Relaxed structures: Fm-3m LaS(100) on P63/mmc AuSn(10-11)

5 cells of LaS(100) on 3 of AuSn(10-11), with [031] along [1-10-1]; the film is strained by +2.6% and −0.9% in the plane and −0.1% along its normal. The learned potential PET-MAD placed the film on the substrate, for up to three pairs of terminations. DFT then relaxed up to 6 Å on each side of the interface, with the rest of the substrate held and the rest of the film rigid, and the same atoms of each slab alone.

The interface (24 Au, 20 La, 20 S and 24 Sn atoms), relaxed in r2SCAN+rVV10:
88
Lattice="-6.5014 -6.7296 0 6.5014 -6.7296 0 0 0 35.84" pbc="T T F"
Sn -4.331 -5.435 6.916
Sn 0.004 -5.435 6.916
Sn 4.338 -5.435 6.916
Au 0.009 -10.283 7.224
Au -2.158 -3.554 7.224
Au 2.176 -3.554 7.224
Sn -2.158 -8.651 7.294
Sn 2.177 -8.651 7.294
Sn 0.009 -1.921 7.294
Au 0.001 -12.888 8.641
Au -2.167 -6.159 8.641
Au 2.168 -6.159 8.641
Sn 0.002 -10.399 10.022
Sn -2.165 -3.669 10.022
Sn 2.17 -3.669 10.022
Au -2.166 -8.562 10.205
Au 2.168 -8.562 10.205
Au 0.001 -1.832 10.205
Sn -4.332 -6.694 10.415
Sn 0.002 -6.694 10.415
Sn 4.337 -6.694 10.415
Au -2.167 -10.917 11.79
Au 2.167 -10.917 11.79
Au 0 -4.187 11.79
Sn 0.018 -1.614 13.05
Sn 2.15 -8.39 13.09
Sn -2.176 -8.339 13.081
Au 0.019 -6.488 13.409
Au 4.334 -6.526 13.356
Au -4.31 -6.448 13.472
Sn -0.003 -11.387 13.552
Sn -2.128 -4.66 13.625
Sn 2.164 -4.698 13.598
Au -0.081 -8.961 14.845
Au 2.101 -2.188 14.79
Au 4.375 -8.915 14.854
Sn 4.279 -6.248 16.123
Sn 0.034 -6.386 16.214
Sn -4.233 -5.991 16.213
Sn 2.034 -9.465 16.55
Sn -2.296 -9.264 16.61
Au 2.148 -4.449 16.627
Au -2.079 -4.303 16.747
Sn 0.062 -2.682 16.753
Au -0.29 -10.907 17.237
Au 0.071 -0.146 17.407
Au 2.292 -7.071 17.729
Au -2.154 -6.888 17.79
La 0.587 -4.776 19.543
La -3.247 -3.415 19.633
La -0.607 -8.861 19.734
La 4.625 -6.061 19.718
La -4.56 -7.526 19.767
S 0.762 -11.515 20.244
S 1.934 -7.418 20.227
S -1.936 -6.077 20.248
S 3.229 -3.46 20.165
S -0.702 -2.14 20.206
S -0.641 -8.832 22.856
S -4.551 -7.49 22.867
S 4.562 -6.138 22.856
S 0.651 -4.789 22.864
S -3.246 -3.44 22.877
La 0.655 -11.518 23.032
La 1.961 -7.471 23.034
La -1.948 -6.152 23.036
La 3.255 -3.453 23.004
La -0.646 -2.103 23.017
S 0.655 -11.519 25.903
La -0.645 -8.826 25.913
La -4.546 -7.48 25.913
S 1.955 -7.481 25.903
S -1.946 -6.135 25.903
La 4.556 -6.134 25.913
La 0.656 -4.788 25.913
La -3.245 -3.442 25.913
S 3.255 -3.443 25.903
S -0.646 -2.097 25.903
La 0.656 -11.518 28.7
La 1.957 -7.48 28.7
La -1.944 -6.134 28.7
La 3.257 -3.442 28.7
La -0.644 -2.096 28.7
S -0.642 -8.828 28.945
S -4.543 -7.482 28.945
S 4.559 -6.136 28.945
S 0.658 -4.79 28.945
S -3.243 -3.444 28.945

The strained slab of Fm-3m LaS(100) alone (20 La and 20 S atoms), relaxed in r2SCAN+rVV10:
40
Lattice="-6.5014 -6.7296 0 6.5014 -6.7296 0 0 0 22.4" pbc="T T F"
S 0.645 -11.535 6.69
S 1.945 -7.497 6.69
S -1.956 -6.151 6.691
S 3.246 -3.459 6.691
S -0.655 -2.113 6.69
La -0.655 -8.843 6.931
La -4.556 -7.497 6.931
La 4.546 -6.152 6.93
La 0.645 -4.805 6.93
La -3.256 -3.46 6.93
La 0.644 -11.536 9.708
La 1.944 -7.499 9.708
La -1.957 -6.152 9.708
La 3.245 -3.461 9.708
La -0.656 -2.115 9.708
S -0.657 -8.844 9.751
S -4.557 -7.498 9.751
S 4.545 -6.152 9.751
S 0.644 -4.806 9.751
S -3.257 -3.461 9.751
S 0.644 -11.54 12.65
La -0.656 -8.847 12.66
La -4.557 -7.501 12.66
S 1.944 -7.502 12.65
S -1.957 -6.156 12.65
La 4.545 -6.155 12.66
La 0.644 -4.809 12.66
La -3.256 -3.463 12.66
S 3.244 -3.464 12.65
S -0.657 -2.118 12.65
La 0.645 -11.538 15.447
La 1.946 -7.501 15.447
La -1.955 -6.155 15.447
La 3.246 -3.463 15.447
La -0.655 -2.117 15.447
S -0.653 -8.849 15.692
S -4.554 -7.503 15.692
S 4.548 -6.157 15.692
S 0.647 -4.811 15.692
S -3.254 -3.465 15.692

The interface (24 Au, 20 La, 20 S and 24 Sn atoms), relaxed in r2SCAN+rVV10:
88
Lattice="-6.5014 -6.7296 0 6.5014 -6.7296 0 0 0 35.84" pbc="T T F"
Au -4.337 -8.034 6.709
Au -0.002 -8.034 6.709
Au 4.332 -8.034 6.709
Sn -4.335 -5.537 7.502
Sn 0 -5.537 7.502
Sn 4.334 -5.537 7.502
Au 0 -10.588 7.817
Au -2.167 -3.858 7.817
Au 2.168 -3.858 7.817
Sn -2.168 -8.804 8.152
Sn 2.166 -8.804 8.152
Sn -0.001 -2.074 8.152
Au -0.004 -12.919 9.405
Au -2.171 -6.189 9.405
Au 2.163 -6.189 9.405
Sn 0.001 -10.412 10.733
Sn -2.166 -3.682 10.733
Sn 2.168 -3.682 10.733
Au -2.167 -8.571 10.95
Au 2.167 -8.571 10.95
Au 0 -1.841 10.95
Sn -4.335 -6.712 11.183
Sn -0.001 -6.712 11.183
Sn 4.333 -6.712 11.183
Au -2.167 -10.917 12.506
Au 2.167 -10.917 12.506
Au 0 -4.187 12.506
Sn 2.166 -8.336 13.798
Sn -2.156 -8.361 13.884
Sn 0.004 -1.642 13.863
Au -4.331 -6.473 14.215
Au 0.029 -6.46 14.241
Au 4.316 -6.453 14.154
Sn -2.152 -4.653 14.24
Sn 2.164 -4.602 14.234
Sn -0.003 -11.398 14.275
Au 4.317 -8.912 15.532
Au 0.085 -8.942 15.574
Au -4.328 -8.869 15.663
Sn 4.219 -6.33 16.963
Sn 0.101 -6.533 17.123
Sn -4.487 -6.434 17.137
Au -2.137 -4.96 17.083
Au 2.102 -4.587 17.069
Au -0.053 -11.374 17.151
Sn 2.325 -9.719 17.224
Sn -2.083 -9.45 17.332
Sn -0.11 -2.728 17.305
La 0.582 -9.173 19.847
La 5.989 -6.531 19.763
La -3.192 -7.788 19.983
La 2.031 -5.196 20.023
La -1.944 -3.759 19.979
S -1.919 -10.626 20.436
S 3.293 -7.827 20.35
S -0.626 -6.442 20.414
S -4.515 -5.093 20.406
S 0.789 -2.474 20.433
S 0.696 -9.179 23.061
S -3.197 -7.837 23.089
S 5.902 -6.498 23.077
S 2.003 -5.149 23.113
S -1.902 -3.8 23.088
La -1.895 -10.534 23.232
La 3.302 -7.841 23.203
La -0.599 -6.492 23.238
La -4.507 -5.146 23.218
La 0.697 -2.449 23.237
S -1.9 -10.532 26.113
La 0.701 -9.185 26.123
La -3.2 -7.839 26.123
S 3.301 -7.84 26.113
S -0.6 -6.495 26.113
La 5.902 -6.493 26.123
S -4.501 -5.149 26.113
La 2.001 -5.147 26.123
La -1.9 -3.801 26.123
S 0.7 -2.457 26.113
La -1.899 -10.531 28.91
La 3.303 -7.839 28.91
La -0.598 -6.493 28.91
La -4.499 -5.147 28.91
La 0.702 -2.455 28.91
S 0.704 -9.188 29.155
S -3.197 -7.842 29.155
S 5.905 -6.496 29.155
S 2.004 -5.15 29.155
S -1.897 -3.804 29.155
